Relaxed structures: YIrAl4Si2

In YIrAl4Si2, one Al atom in 16 was replaced by Fe, Zn or Ge. All runs used one cell of 32 atoms, in which the atoms and the lattice relaxed.

YIrAl4Si2 (P4/mmm), relaxed in r2SCAN+rVV10:
{"group": "P4/mmm", "cell": {"a": 4.159, "c": 8.124}, "sites": [["Al", "4i", 0, 0.5, 0.3323], ["Ir", "1b", 0, 0, 0.5], ["Si", "2h", 0.5, 0.5, 0.1413], ["Y", "1a", 0, 0, 0]]}

Fe substituting for Al in YIrAl4Si2 (P4/mmm), 1 in 16, spin-polarized, relaxed in r2SCAN:
32
Lattice="0 8.2434 0 -8.2745 0 0 4.1373 -4.1217 8.2316" pbc="T T T"
Y 0 0.009 0.099
Y 0 4.113 0.099
Y -4.137 0.015 0.169
Y -4.137 4.107 0.169
Si -6.295 2.061 1.163
Si -1.98 2.061 1.163
Si -6.225 6.183 1.15
Si -2.049 6.183 1.15
Fe 0 2.061 2.506
Al -6.243 0.056 2.731
Al -2.031 0.056 2.731
Al -4.137 2.061 2.683
Al -6.243 4.066 2.731
Al -2.031 4.066 2.731
Al -4.137 6.183 2.718
Al 0 6.183 2.761
Ir -4.137 0.003 4.059
Ir 0 0.013 4.123
Ir -4.137 4.119 4.059
Ir 0 4.108 4.123
Al -4.137 -2.061 5.476
Al 0 -2.061 5.488
Al -2.078 -0.012 5.488
Al 2.078 -0.012 5.488
Al -4.137 2.061 5.46
Al 0 2.061 5.46
Al -2.078 4.133 5.488
Al 2.078 4.133 5.488
Si -2.064 -2.061 7.074
Si 2.064 -2.061 7.074
Si -2.066 2.061 7.07
Si 2.066 2.061 7.07

Fe substituting for Al in YIrAl4Si2 (P4/mmm), 1 in 16, spin-polarized, relaxed in PBEsol:
32
Lattice="0 8.1962 0 -8.1673 0 0 4.0837 -4.0981 8.2524" pbc="T T T"
Y 0 -0.001 0.041
Y 0 4.099 0.041
Y -4.084 0.021 0.152
Y -4.084 4.077 0.152
Si -6.27 2.049 1.175
Si -1.898 2.049 1.175
Si -6.157 6.147 1.168
Si -2.01 6.147 1.168
Fe 0 2.049 2.482
Al -4.084 2.049 2.645
Al -6.189 0.086 2.722
Al -1.978 0.086 2.722
Al -6.189 4.012 2.722
Al -1.978 4.012 2.722
Al -4.084 6.147 2.706
Al 0 6.147 2.79
Ir -4.084 0.007 4.057
Ir -4.084 4.091 4.057
Ir 0 0.023 4.167
Ir 0 4.075 4.167
Al -4.084 -2.049 5.481
Al 0 -2.049 5.527
Al -2.06 -0.016 5.524
Al 2.06 -0.016 5.524
Al -4.084 2.049 5.465
Al 0 2.049 5.501
Al -2.06 4.114 5.524
Al 2.06 4.114 5.524
Si -2.047 -2.049 7.111
Si 2.047 -2.049 7.111
Si -2.048 2.049 7.105
Si 2.048 2.049 7.105

Fe substituting for Al in YIrAl4Si2 (P4/mmm), 1 in 16, spin-polarized, relaxed in r2SCAN+rVV10:
32
Lattice="0 8.226 0 -8.2561 0 0 4.1281 -4.113 8.2163" pbc="T T T"
Y 0 0.009 0.09
Y 0 4.104 0.09
Y -4.128 0.014 0.151
Y -4.128 4.099 0.151
Si -6.281 2.057 1.163
Si -1.975 2.057 1.163
Si -6.212 6.17 1.152
Si -2.044 6.17 1.152
Fe 0 2.057 2.504
Al -6.229 0.056 2.725
Al -2.027 0.056 2.725
Al -4.128 2.057 2.675
Al -6.229 4.057 2.725
Al -2.027 4.057 2.725
Al -4.128 6.17 2.712
Al 0 6.17 2.757
Ir -4.128 0.003 4.055
Ir 0 0.016 4.118
Ir -4.128 4.11 4.055
Ir 0 4.097 4.118
Al -4.128 -2.057 5.469
Al 0 -2.057 5.48
Al -2.073 -0.012 5.48
Al 2.073 -0.012 5.48
Al -4.128 2.057 5.453
Al 0 2.057 5.456
Al -2.073 4.125 5.48
Al 2.073 4.125 5.48
Si -2.059 -2.057 7.063
Si 2.059 -2.057 7.063
Si -2.062 2.057 7.059
Si 2.062 2.057 7.059

Zn substituting for Al in YIrAl4Si2 (P4/mmm), 1 in 16, relaxed in r2SCAN:
32
Lattice="0 8.317 0 -8.2838 0 0 4.1419 -4.1585 8.1926" pbc="T T T"
Y 0 0.002 0.104
Y 0 4.156 0.104
Si -6.202 2.079 1.155
Si -2.081 2.079 1.155
Si -6.206 6.238 1.158
Si -2.078 6.238 1.158
Zn 0 2.079 2.624
Al -6.222 0.013 2.733
Al -2.062 0.013 2.733
Al -4.142 2.079 2.714
Al -6.222 4.145 2.733
Al -2.062 4.145 2.733
Al -4.142 6.238 2.719
Al 0 6.238 2.745
Ir -4.142 0.002 4.091
Ir 0 -0.029 4.142
Ir -4.142 4.157 4.091
Ir 0 4.187 4.142
Al 0 2.079 5.405
Al -4.142 -2.079 5.463
Al 0 -2.079 5.484
Al -2.09 -0.001 5.482
Al 2.09 -0.001 5.482
Al -4.142 2.079 5.465
Al -2.09 4.159 5.482
Al 2.09 4.159 5.482
Si -2.089 -2.079 7.047
Si 2.089 -2.079 7.047
Si -2.08 2.079 7.04
Si 2.08 2.079 7.04
Y 0 0.003 8.064
Y 0 4.156 8.064

Zn substituting for Al in YIrAl4Si2 (P4/mmm), 1 in 16, relaxed in PBEsol:
32
Lattice="0 8.2772 0 -8.2435 0 0 4.1217 -4.1386 8.1785" pbc="T T T"
Y 0 0.003 0.073
Y 0 4.136 0.073
Si -6.182 2.069 1.151
Si -2.062 2.069 1.151
Si -6.183 6.208 1.155
Si -2.061 6.208 1.155
Zn 0 2.069 2.608
Al -6.198 0.014 2.715
Al -2.045 0.014 2.715
Al -4.122 2.069 2.695
Al -6.198 4.125 2.715
Al -2.045 4.125 2.715
Al -4.122 6.208 2.7
Al 0 6.208 2.731
Ir -4.122 0.002 4.077
Ir 0 -0.025 4.132
Ir -4.122 4.136 4.077
Ir 0 4.163 4.132
Al 0 2.069 5.411
Al -4.122 -2.069 5.461
Al 0 -2.069 5.486
Al -2.077 -0.001 5.483
Al 2.077 -0.001 5.483
Al -4.122 2.069 5.464
Al -2.077 4.14 5.483
Al 2.077 4.14 5.483
Si -2.075 -2.069 7.033
Si 2.075 -2.069 7.033
Si -2.064 2.069 7.027
Si 2.064 2.069 7.027
Y 0 0.002 8.106
Y 0 4.137 8.106

Zn substituting for Al in YIrAl4Si2 (P4/mmm), 1 in 16, relaxed in r2SCAN+rVV10:
32
Lattice="0 8.299 0 -8.2683 0 0 4.1342 -4.1495 8.1767" pbc="T T T"
Y 0 0.003 0.093
Y 0 4.147 0.093
Si -6.193 2.075 1.153
Si -2.075 2.075 1.153
Si -6.196 6.224 1.155
Si -2.073 6.224 1.155
Zn 0 2.075 2.616
Al -6.212 0.013 2.725
Al -2.056 0.013 2.725
Al -4.134 2.075 2.708
Al -6.212 4.136 2.725
Al -2.056 4.136 2.725
Al -4.134 6.224 2.712
Al 0 6.224 2.736
Ir -4.134 0.002 4.082
Ir 0 -0.027 4.131
Ir -4.134 4.148 4.082
Ir 0 4.177 4.131
Al 0 2.075 5.396
Al -4.134 -2.075 5.455
Al 0 -2.075 5.474
Al -2.084 -0.001 5.472
Al 2.084 -0.001 5.472
Al -4.134 2.075 5.457
Al -2.084 4.15 5.472
Al 2.084 4.15 5.472
Si -2.083 -2.075 7.033
Si 2.083 -2.075 7.033
Si -2.073 2.075 7.026
Si 2.073 2.075 7.026
Y 0 0.002 8.068
Y 0 4.147 8.068

Ge substituting for Al in YIrAl4Si2 (P4/mmm), 1 in 16, relaxed in r2SCAN:
32
Lattice="0 8.3585 0 -8.4063 0 0 4.2032 -4.1793 8.0721" pbc="T T T"
Y 0 0.026 0.139
Y 0 4.154 0.139
Y -4.203 0.03 0.157
Y -4.203 4.149 0.157
Si -6.24 2.09 1.144
Si -2.166 2.09 1.144
Si -6.285 6.269 1.132
Si -2.122 6.269 1.132
Ge 0 2.09 2.565
Al 0 6.269 2.624
Al -6.273 -0.02 2.667
Al -2.133 -0.02 2.667
Al -4.203 2.09 2.702
Al -6.273 4.199 2.667
Al -2.133 4.199 2.667
Al -4.203 6.269 2.686
Ir -4.203 -0.003 4.032
Ir 0 0.018 3.952
Ir -4.203 4.182 4.032
Ir 0 4.162 3.952
Al 0 -2.09 5.309
Al -4.203 -2.09 5.402
Al -2.084 0.003 5.371
Al 2.084 0.003 5.371
Al -4.203 2.09 5.409
Al 0 2.09 5.368
Al -2.084 4.176 5.371
Al 2.084 4.176 5.371
Si -2.077 -2.09 6.923
Si 2.077 -2.09 6.923
Si -2.088 2.09 6.918
Si 2.088 2.09 6.918

Ge substituting for Al in YIrAl4Si2 (P4/mmm), 1 in 16, relaxed in PBEsol:
32
Lattice="0 8.3196 0 -8.3797 0 0 4.1899 -4.1598 8.0382" pbc="T T T"
Y 0 0.015 0.028
Y 0 4.145 0.028
Y -4.19 0.028 0.05
Y -4.19 4.132 0.05
Si -6.219 2.08 1.149
Si -2.161 2.08 1.149
Si -6.263 6.24 1.139
Si -2.117 6.24 1.139
Ge 0 2.08 2.546
Al 0 6.24 2.611
Al -6.252 -0.015 2.657
Al -2.127 -0.015 2.657
Al -4.19 2.08 2.694
Al -6.252 4.175 2.657
Al -2.127 4.175 2.657
Al -4.19 6.24 2.679
Ir 0 0.017 3.964
Ir 0 4.143 3.964
Ir -4.19 -0.003 4.051
Ir -4.19 4.162 4.051
Al 0 -2.08 5.313
Al -4.19 -2.08 5.414
Al -2.075 0.002 5.373
Al 2.075 0.002 5.373
Al -4.19 2.08 5.421
Al 0 2.08 5.373
Al -2.075 4.158 5.373
Al 2.075 4.158 5.373
Si -2.069 -2.08 6.902
Si 2.069 -2.08 6.902
Si -2.079 2.08 6.898
Si 2.079 2.08 6.898

Ge substituting for Al in YIrAl4Si2 (P4/mmm), 1 in 16, relaxed in r2SCAN+rVV10:
32
Lattice="0 8.3354 0 -8.3944 0 0 4.1972 -4.1677 8.0512" pbc="T T T"
Y -4.197 0.028 0.116
Y 0 0.02 0.083
Y -4.197 4.14 0.116
Y 0 4.148 0.083
Si -6.233 2.084 1.146
Si -2.162 2.084 1.146
Si -6.277 6.252 1.135
Si -2.117 6.252 1.135
Ge 0 2.084 2.558
Al 0 6.252 2.62
Al -6.265 -0.018 2.665
Al -2.13 -0.018 2.665
Al -4.197 2.084 2.698
Al -6.265 4.186 2.665
Al -2.13 4.186 2.665
Al -4.197 6.252 2.683
Ir -4.197 -0.003 4.036
Ir 0 0.018 3.955
Ir 0 4.15 3.955
Ir -4.197 4.171 4.036
Al 0 -2.084 5.305
Al -4.197 -2.084 5.399
Al -2.08 0.003 5.364
Al 2.08 0.003 5.364
Al -4.197 2.084 5.406
Al 0 2.084 5.364
Al -2.08 4.165 5.364
Al 2.08 4.165 5.364
Si -2.073 -2.084 6.909
Si 2.073 -2.084 6.909
Si -2.084 2.084 6.904
Si 2.084 2.084 6.904
